Relaxed surfaces of HfSe2O6 (R-3)

Miller indices refer to the conventional cell with roughly a = 5.2 Å, c = 18.0 Å. A slab's termination, or an adsorbate's site, needn't be the most stable one. Unless it was free, the lattice is the bulk crystal's, which may come from another functional.

A (0001) slab (3 Hf, 18 O and 6 Se atoms), relaxed in r2SCAN+rVV10:
27
Lattice="5.1764 0 0 -2.5882 4.4829 0 0 0 31.2634" pbc="T T F"
Se 0 0 7.496
O -0.569 1.415 8.225
O 1.648 3.283 8.225
O -1.079 4.268 8.225
Hf 0 2.989 9.434
O 3.157 0.078 10.648
O 1.077 1.71 10.648
O 3.53 2.695 10.648
Se 2.588 1.494 11.382
Se 0 2.989 13.685
O -0.942 1.787 14.419
O 1.511 2.774 14.419
O -0.569 4.405 14.419
Hf 2.588 1.494 15.632
O 3.665 0.215 16.844
O 0.942 1.201 16.844
O 3.158 3.067 16.844
Se 0 0 17.578
Se 2.588 1.494 19.881
O 1.646 0.293 20.615
O 4.099 1.279 20.615
O 2.019 2.911 20.615
Hf 0 0 21.829
O 0.569 1.574 23.039
O -1.509 3.203 23.039
O 0.941 4.189 23.039
Se 0 2.989 23.767
